Relaxed structures: I4/mmm Ba4As2O(101) on C2/c ZnSiO3(100)

2 cells of Ba4As2O(101) on 2 of ZnSiO3(100), with [010] along [001]; the film is strained by +2.9% and +1.3% in the plane and −1.2% along its normal. The learned potential PET-MAD placed the film on the substrate, for up to three pairs of terminations. DFT then relaxed up to 6 Å on each side of the interface, with the rest of the substrate held and the rest of the film rigid, and the same atoms of each slab alone.

The interface (20 As, 40 Ba, 106 O, 32 Si and 32 Zn atoms), relaxed in r2SCAN+rVV10:
230
Lattice="5.2836 0 0 0 18.2168 0 0 0 56" pbc="T T F"
Zn 5.172 0.915 7.359
Zn 5.172 10.023 7.359
O 0.855 2.437 7.69
Zn 0.038 6.565 7.691
O 3.457 6.562 7.651
O 0.855 11.545 7.69
Zn 0.038 15.673 7.691
O 3.457 15.67 7.651
O 3.376 0.818 7.834
O 3.376 9.926 7.834
O 1.326 5.003 7.936
O 0.697 8.326 7.89
O 1.326 14.111 7.936
O 0.697 17.434 7.89
O 4.047 4.088 7.976
O 4.047 13.196 7.976
Si 0.297 3.71 8.418
Si 2.955 5.248 8.39
Si 0.297 12.818 8.418
Si 2.955 14.356 8.39
Si 3.31 0.793 9.415
Si 3.31 9.902 9.415
Si 0.705 8.4 9.53
Si 0.705 17.508 9.53
O 4.833 0.364 9.983
O 2.956 5.303 10.031
O 2.199 8.814 9.995
O 4.833 9.472 9.983
O 2.956 14.411 10.031
O 2.199 17.922 9.995
O 0.362 3.775 10.055
O 0.28 6.927 10.087
O 0.362 12.884 10.055
O 0.28 16.036 10.087
O 2.929 2.171 10.179
O 2.929 11.279 10.179
Zn 1.35 2.385 11.188
Zn 3.999 3.555 11.19
Zn 1.368 5.464 11.228
Zn 3.976 6.663 11.159
Zn 1.35 11.494 11.188
Zn 3.999 12.663 11.19
Zn 1.368 14.573 11.228
Zn 3.976 15.772 11.159
O 5.099 2.204 12.306
O 2.351 3.783 12.323
O 4.993 5.326 12.323
O 2.457 6.904 12.306
O 5.099 11.312 12.306
O 2.351 12.891 12.323
O 4.993 14.434 12.323
O 2.457 16.013 12.306
O 3.324 0.255 12.493
O 0.682 8.853 12.493
O 3.324 9.364 12.493
O 0.682 17.962 12.493
Si 4.79 0.774 12.986
Si 2.149 8.335 12.986
Si 4.79 9.882 12.986
Si 2.149 17.443 12.986
Si 2.346 3.781 13.954
Si 4.987 5.328 13.954
Si 2.346 12.889 13.954
Si 4.987 14.436 13.954
O 3.812 4.299 14.447
O 1.171 4.809 14.447
O 3.812 13.407 14.447
O 1.171 13.918 14.447
O 4.785 0.771 14.617
O 2.037 2.35 14.634
O 4.679 6.758 14.634
O 2.143 8.337 14.617
O 4.785 9.88 14.617
O 2.037 11.459 14.634
O 4.679 15.867 14.634
O 2.143 17.445 14.617
Zn 3.119 0.946 15.737
Zn 0.477 2.155 15.737
Zn 3.119 6.954 15.737
Zn 0.477 8.162 15.737
Zn 3.119 10.055 15.737
Zn 0.477 11.263 15.737
Zn 3.119 16.062 15.737
Zn 0.477 17.27 15.737
O 4.2 2.35 16.84
O 1.559 6.758 16.84
O 4.2 11.459 16.84
O 1.559 15.867 16.84
O 1.452 0.771 16.856
O 4.094 8.337 16.856
O 1.452 9.88 16.856
O 4.094 17.445 16.856
O 2.425 4.299 17.027
O 5.067 4.809 17.027
O 2.425 13.407 17.027
O 5.067 13.918 17.027
Si 3.892 3.781 17.52
Si 1.25 5.328 17.52
Si 3.892 12.889 17.52
Si 1.25 14.436 17.52
Si 1.447 0.774 18.488
Si 4.089 8.335 18.488
Si 1.447 9.882 18.488
Si 4.089 17.443 18.488
O 2.913 0.255 18.98
O 0.272 8.853 18.98
O 2.913 9.364 18.98
O 0.272 17.962 18.98
O 3.89 3.763 19.15
O 1.261 14.391 19.144
O 3.782 15.994 19.108
O 1.134 2.2 19.176
O 1.24 5.354 19.162
O 3.76 6.926 19.21
O 1.121 11.305 19.163
O 3.894 12.896 19.152
Zn 2.206 12.707 20.216
Zn 4.851 14.6 20.213
Zn 2.235 15.837 20.196
Zn 4.859 2.396 20.293
Zn 2.236 3.571 20.268
Zn 4.88 5.57 20.269
Zn 2.208 6.734 20.341
Zn 4.844 11.466 20.265
O 0.646 16.026 21.183
O 3.311 2.191 21.424
O 0.597 3.737 21.431
O 3.233 5.244 21.366
O 0.653 6.998 21.435
O 3.29 11.411 21.381
O 0.576 12.838 21.369
O 3.225 14.555 21.395
O 4.117 17.937 21.535
O 1.489 0.274 21.561
O 4.197 9.006 21.696
O 1.561 9.434 21.71
Si 0.324 17.396 21.956
Si 2.967 0.756 22.088
Si 0.367 8.418 22.205
Si 3.004 10.035 22.182
Si 0.602 3.641 23.05
Si 3.252 5.307 22.987
Si 0.591 12.885 22.978
Si 3.25 14.547 23.011
O 4.757 14.026 23.44
O 2.081 13.441 23.468
O 0.326 17.201 23.546
O 2.017 4.349 23.582
O 4.645 4.628 23.593
O 3.045 6.754 23.591
O 2.945 0.715 23.73
O 0.393 2.256 23.789
O 0.301 8.366 23.817
O 3.012 10.203 23.808
O 0.213 11.629 23.882
O 2.938 15.837 23.893
Zn 1.108 0.573 24.538
Zn 3.712 8.384 24.552
Zn 3.915 17.351 24.632
Zn 3.713 11.847 24.802
Ba 0.971 6.314 25.268
Ba 0.937 14.97 25.522
Ba 3.693 2.648 25.777
Ba 1.024 10.312 26.037
As 0.066 17.966 26.516
As 3.505 8.079 26.855
As 3.466 12.963 26.909
As 0.829 4.104 27.654
Ba 3.308 16.748 28.626
Ba 0.778 7.094 28.867
Ba 3.466 10.323 29.117
O 3.303 0.974 29.247
Ba 0.728 1.345 29.191
O 0.83 10.523 29.254
Ba 3.389 3.994 29.943
Ba 0.791 12.982 29.957
As 3.411 7.239 31.009
As 0.769 16.347 31.009
Ba 3.406 0.4 31.681
Ba 0.764 9.508 31.681
As 0.763 2.676 32.358
As 3.405 11.785 32.358
Ba 0.77 5.805 33.268
Ba 3.411 14.913 33.268
O 0.765 8.778 34.116
Ba 3.407 8.768 34.115
Ba 0.765 17.877 34.115
O 3.407 17.886 34.116
Ba 3.405 2.623 34.963
Ba 0.763 11.732 34.963
As 3.411 5.754 35.874
As 0.769 14.862 35.874
Ba 0.764 8.024 36.546
Ba 3.406 17.132 36.546
As 0.763 1.192 37.222
As 3.405 10.3 37.222
Ba 0.77 4.32 38.132
Ba 3.411 13.429 38.132
O 0.765 7.293 38.981
Ba 3.407 7.283 38.98
Ba 0.765 16.392 38.98
O 3.407 16.402 38.981
Ba 3.405 1.139 39.828
Ba 0.763 10.247 39.828
As 3.411 4.269 40.738
As 0.769 13.378 40.738
Ba 0.764 6.539 41.41
Ba 3.406 15.647 41.41
As 3.405 8.815 42.087
As 0.763 17.924 42.087
Ba 0.77 2.836 42.997
Ba 3.411 11.944 42.997
O 0.765 5.809 43.846
Ba 3.407 5.799 43.845
Ba 0.765 14.907 43.845
O 3.407 14.917 43.846
Ba 0.764 8.741 44.606
Ba 3.406 17.849 44.606
As 3.407 2.815 45.635
As 0.765 11.923 45.635
Ba 0.764 5.461 46.419
Ba 3.406 14.569 46.419
As 3.404 7.396 46.755
As 0.762 16.504 46.755
Ba 0.765 1.636 47.395
Ba 3.407 10.744 47.395
O 0.768 3.872 48.453
O 3.41 12.98 48.453
Ba 3.404 4.514 48.627
Ba 0.762 13.622 48.627

The strained slab of I4/mmm Ba4As2O(101) alone (20 As, 40 Ba and 10 O atoms), relaxed in r2SCAN+rVV10:
70
Lattice="5.2836 0 0 0 18.2168 0 0 0 35.84" pbc="T T F"
Ba 3.394 5.563 6.565
Ba 0.747 14.671 6.564
Ba 3.394 1.468 7.267
As 3.396 8.503 7.344
Ba 0.757 10.578 7.268
As 0.752 17.61 7.343
As 0.752 4.196 8.119
As 3.389 13.305 8.119
Ba 0.754 7.314 9.346
Ba 3.394 16.422 9.346
O 3.395 1.341 9.808
O 0.755 10.45 9.809
Ba 0.754 1.287 9.942
Ba 3.398 10.396 9.942
Ba 3.396 4.026 10.736
Ba 0.757 13.135 10.735
As 3.403 7.288 11.718
As 0.761 16.396 11.718
Ba 3.398 0.449 12.39
Ba 0.756 9.557 12.39
As 0.755 2.725 13.066
As 3.397 11.833 13.066
Ba 0.761 5.854 13.976
Ba 3.403 14.962 13.976
O 0.757 8.827 14.825
Ba 3.399 8.817 14.824
Ba 0.757 17.925 14.824
O 3.399 17.935 14.825
Ba 3.397 2.672 15.672
Ba 0.755 11.781 15.672
As 3.403 5.803 16.582
As 0.761 14.911 16.582
Ba 0.756 8.072 17.254
Ba 3.398 17.181 17.254
As 0.755 1.24 17.931
As 3.397 10.349 17.931
Ba 0.761 4.369 18.841
Ba 3.403 13.478 18.841
O 0.757 7.342 19.69
Ba 3.399 7.332 19.689
Ba 0.757 16.441 19.689
O 3.399 16.451 19.69
Ba 3.397 1.188 20.537
Ba 0.755 10.296 20.537
As 3.403 4.318 21.447
As 0.761 13.427 21.447
Ba 0.756 6.588 22.119
Ba 3.398 15.696 22.119
As 3.397 8.864 22.796
As 0.755 17.973 22.796
Ba 0.761 2.885 23.706
Ba 3.403 11.993 23.706
Ba 3.399 5.848 24.553
O 0.757 5.857 24.554
Ba 0.757 14.956 24.553
O 3.399 14.966 24.554
Ba 0.756 8.79 25.314
Ba 3.398 17.898 25.314
As 3.399 2.863 26.344
As 0.757 11.972 26.344
Ba 0.756 5.51 27.128
Ba 3.398 14.618 27.128
As 3.396 7.445 27.464
As 0.754 16.553 27.464
Ba 0.757 1.685 28.104
Ba 3.399 10.793 28.104
O 0.76 3.921 29.161
O 3.401 13.029 29.161
Ba 3.396 4.563 29.336
Ba 0.754 13.671 29.336

The interface (20 As, 40 Ba, 106 O, 32 Si and 32 Zn atoms), relaxed in r2SCAN+rVV10:
230
Lattice="5.2836 0 0 0 18.2168 0 0 0 56" pbc="T T F"
Zn 5.172 0.915 7.395
Zn 5.172 10.023 7.395
O 0.855 2.437 7.727
Zn 0.038 6.565 7.727
O 3.457 6.562 7.687
O 0.855 11.545 7.727
Zn 0.038 15.673 7.727
O 3.457 15.67 7.687
O 3.376 0.818 7.871
O 0.697 8.326 7.927
O 3.376 9.926 7.871
O 0.697 17.434 7.927
O 4.047 4.088 8.013
O 1.326 5.003 7.973
O 4.047 13.196 8.013
O 1.326 14.111 7.973
Si 2.955 5.248 8.426
Si 2.955 14.356 8.426
Si 0.297 3.71 8.454
Si 0.297 12.818 8.454
Si 3.31 0.793 9.451
Si 3.31 9.902 9.451
Si 0.705 8.4 9.566
Si 0.705 17.508 9.566
O 4.833 0.364 10.02
O 2.199 8.814 10.031
O 4.833 9.472 10.02
O 2.199 17.922 10.031
O 0.362 3.775 10.091
O 2.956 5.303 10.067
O 0.28 6.927 10.124
O 0.362 12.884 10.091
O 2.956 14.411 10.067
O 0.28 16.036 10.124
O 2.929 2.171 10.216
O 2.929 11.279 10.216
Zn 1.35 2.385 11.225
Zn 3.999 3.555 11.227
Zn 3.976 6.663 11.196
Zn 1.35 11.494 11.225
Zn 3.999 12.663 11.227
Zn 3.976 15.772 11.196
Zn 1.368 5.464 11.265
Zn 1.368 14.573 11.265
O 5.099 2.204 12.343
O 2.457 6.904 12.343
O 5.099 11.312 12.343
O 2.457 16.013 12.343
O 2.351 3.783 12.359
O 4.993 5.326 12.359
O 2.351 12.891 12.359
O 4.993 14.434 12.359
O 3.324 0.255 12.53
O 0.682 8.853 12.53
O 3.324 9.364 12.53
O 0.682 17.962 12.53
Si 4.79 0.774 13.023
Si 2.149 8.335 13.023
Si 4.79 9.882 13.023
Si 2.149 17.443 13.023
Si 2.346 3.781 13.991
Si 4.987 5.328 13.991
Si 2.346 12.889 13.991
Si 4.987 14.436 13.991
O 3.812 4.299 14.483
O 1.171 4.809 14.483
O 3.812 13.407 14.483
O 1.171 13.918 14.483
O 4.785 0.771 14.654
O 2.037 2.35 14.671
O 4.679 6.758 14.671
O 2.143 8.337 14.654
O 4.785 9.88 14.654
O 2.037 11.459 14.671
O 4.679 15.867 14.671
O 2.143 17.445 14.654
Zn 3.119 0.946 15.773
Zn 0.477 2.155 15.773
Zn 3.119 6.954 15.773
Zn 0.477 8.162 15.773
Zn 3.119 10.055 15.773
Zn 0.477 11.263 15.773
Zn 3.119 16.062 15.773
Zn 0.477 17.27 15.773
O 1.452 0.771 16.893
O 4.2 2.35 16.876
O 1.559 6.758 16.876
O 4.094 8.337 16.893
O 1.452 9.88 16.893
O 4.2 11.459 16.876
O 1.559 15.867 16.876
O 4.094 17.445 16.893
O 2.425 4.299 17.063
O 5.067 4.809 17.063
O 2.425 13.407 17.063
O 5.067 13.918 17.063
Si 3.892 3.781 17.556
Si 1.25 5.328 17.556
Si 3.892 12.889 17.556
Si 1.25 14.436 17.556
Si 1.447 0.774 18.524
Si 4.089 8.335 18.524
Si 1.447 9.882 18.524
Si 4.089 17.443 18.524
O 2.913 0.255 19.017
O 0.272 8.853 19.017
O 2.913 9.364 19.017
O 0.272 17.962 19.017
O 1.128 2.199 19.204
O 3.888 3.786 19.193
O 1.271 5.308 19.184
O 3.777 6.89 19.158
O 1.125 11.3 19.217
O 3.891 12.859 19.192
O 1.258 14.436 19.186
O 3.789 16.016 19.212
Zn 2.212 3.588 20.236
Zn 4.852 2.373 20.295
Zn 4.874 5.548 20.259
Zn 2.237 6.76 20.277
Zn 2.245 12.643 20.303
Zn 4.907 14.616 20.306
Zn 2.251 15.79 20.331
Zn 4.864 11.482 20.367
O 0.665 6.912 21.308
O 3.306 2.179 21.394
O 0.577 3.797 21.369
O 0.615 12.867 21.432
O 3.278 14.414 21.432
O 0.705 15.98 21.435
O 3.283 5.507 21.476
O 3.308 11.278 21.489
O 4.131 8.817 21.635
O 1.515 9.343 21.619
O 1.558 0.205 21.686
O 4.216 17.925 21.654
Si 3.033 0.744 22.109
Si 0.338 8.293 22.081
Si 2.969 9.849 22.185
Si 0.392 17.374 22.199
Si 0.618 3.837 22.976
Si 3.29 14.394 23.049
Si 3.293 5.469 23.088
Si 0.655 12.724 23.059
O 2.117 4.329 23.452
O 4.783 4.909 23.562
O 0.379 11.267 23.625
O 2.102 13.357 23.559
O 4.717 13.739 23.606
O 3.083 0.851 23.734
O 0.333 8.136 23.676
O 0.231 2.496 23.766
O 2.916 9.796 23.828
O 3.025 15.747 23.841
O 0.356 17.3 23.813
O 2.958 6.678 24.068
Zn 3.703 2.605 24.445
Zn 1.046 9.704 24.708
Zn 3.851 17.296 24.667
Zn 3.932 8.212 24.782
Ba 3.767 11.883 25.47
Ba 1.213 0.946 25.622
Ba 1.075 15.14 25.736
O 2.787 3.2 25.91
Ba 1.354 5.502 25.892
O 0.899 12.789 26.106
As 5.138 8.862 26.775
As 3.807 17.569 27.029
Ba 3.72 2.585 28.147
Ba 1.116 11.585 28.133
As 1.082 4.221 29.094
As 3.766 13.18 29.271
Ba 0.986 7.394 29.862
Ba 3.754 16.234 29.9
O 1.138 9.938 30.486
Ba 1.095 1.283 30.642
Ba 3.758 10.232 30.579
O 3.716 1.529 30.672
Ba 3.745 4.138 31.468
Ba 1.103 13.246 31.468
As 3.751 7.268 32.378
As 1.109 16.377 32.378
Ba 3.746 0.429 33.05
Ba 1.104 9.538 33.05
As 1.103 2.706 33.727
As 3.745 11.814 33.727
Ba 1.11 5.834 34.637
Ba 3.752 14.943 34.637
O 1.105 8.807 35.485
Ba 3.747 8.797 35.484
Ba 1.105 17.906 35.484
O 3.747 17.916 35.485
Ba 3.745 2.653 36.332
Ba 1.103 11.761 36.332
As 3.751 5.783 37.243
As 1.109 14.892 37.243
Ba 1.104 8.053 37.915
Ba 3.746 17.161 37.915
As 1.103 1.221 38.591
As 3.745 10.329 38.591
Ba 1.11 4.35 39.501
Ba 3.752 13.458 39.501
O 1.105 7.323 40.35
Ba 3.747 7.313 40.349
Ba 1.105 16.421 40.349
O 3.747 16.431 40.35
Ba 3.745 1.168 41.197
Ba 1.103 10.277 41.197
As 3.751 4.299 42.107
As 1.109 13.407 42.107
Ba 1.104 6.568 42.779
Ba 3.746 15.677 42.779
As 3.745 8.845 43.456
As 1.103 17.953 43.456
Ba 1.104 2.975 44.453
Ba 3.746 12.083 44.453
Ba 3.748 5.756 45.209
Ba 1.106 14.865 45.209
O 1.104 5.699 45.385
O 3.745 14.808 45.385
Ba 1.096 8.839 45.826
Ba 3.738 17.948 45.826
As 3.732 2.838 47.043
As 1.091 11.946 47.043
As 3.741 7.648 47.809
As 1.099 16.756 47.809
Ba 1.113 5.581 47.927
Ba 3.755 14.689 47.927
Ba 1.089 1.461 48.651
Ba 3.731 10.569 48.651

The strained slab of I4/mmm Ba4As2O(101) alone (20 As, 40 Ba and 10 O atoms), relaxed in r2SCAN+rVV10:
70
Lattice="5.2836 0 0 0 18.2168 0 0 0 35.84" pbc="T T F"
Ba 1.238 2.434 6.548
Ba 3.952 11.54 6.547
O 4.022 3.079 6.682
O 1.153 12.189 6.684
Ba 3.942 5.324 7.76
Ba 1.24 14.434 7.76
As 3.959 8.659 8.458
As 1.237 17.766 8.456
Ba 3.875 1.507 8.752
Ba 1.322 10.619 8.754
As 1.303 4.142 9.476
As 3.88 13.251 9.476
Ba 1.288 7.27 10.524
Ba 3.904 16.379 10.525
Ba 1.269 1.243 11.336
O 3.918 1.38 11.336
Ba 3.931 10.352 11.337
O 1.281 10.491 11.338
Ba 3.924 4.061 12.146
Ba 1.282 13.169 12.146
As 3.93 7.191 13.057
As 1.288 16.3 13.057
Ba 3.925 0.353 13.729
Ba 1.283 9.461 13.729
As 1.282 2.629 14.405
As 3.923 11.737 14.405
Ba 1.288 5.758 15.315
Ba 3.93 14.866 15.315
O 1.284 8.731 16.164
Ba 3.926 8.721 16.163
Ba 1.284 17.829 16.163
O 3.926 17.839 16.164
Ba 3.924 2.576 17.011
Ba 1.282 11.685 17.011
As 3.93 5.707 17.922
As 1.288 14.815 17.922
Ba 1.283 7.976 18.593
Ba 3.925 17.085 18.593
As 1.282 1.144 19.27
As 3.923 10.253 19.27
Ba 1.288 4.273 20.18
Ba 3.93 13.382 20.18
O 1.284 7.246 21.029
Ba 3.926 7.236 21.028
Ba 1.284 16.345 21.028
O 3.926 16.354 21.029
Ba 3.924 1.091 21.876
Ba 1.282 10.2 21.876
As 3.93 4.222 22.786
As 1.288 13.33 22.786
Ba 1.283 6.492 23.458
Ba 3.925 15.6 23.458
As 3.923 8.768 24.135
As 1.282 17.876 24.135
Ba 1.283 2.898 25.131
Ba 3.925 12.007 25.131
Ba 3.926 5.68 25.887
Ba 1.284 14.788 25.887
O 1.282 5.623 26.064
O 3.924 14.731 26.064
Ba 1.275 8.763 26.505
Ba 3.917 17.871 26.505
As 3.911 2.761 27.722
As 1.269 11.87 27.722
As 3.92 7.572 28.488
As 1.278 16.68 28.488
Ba 1.292 5.504 28.606
Ba 3.934 14.613 28.606
Ba 1.268 1.385 29.33
Ba 3.909 10.493 29.33
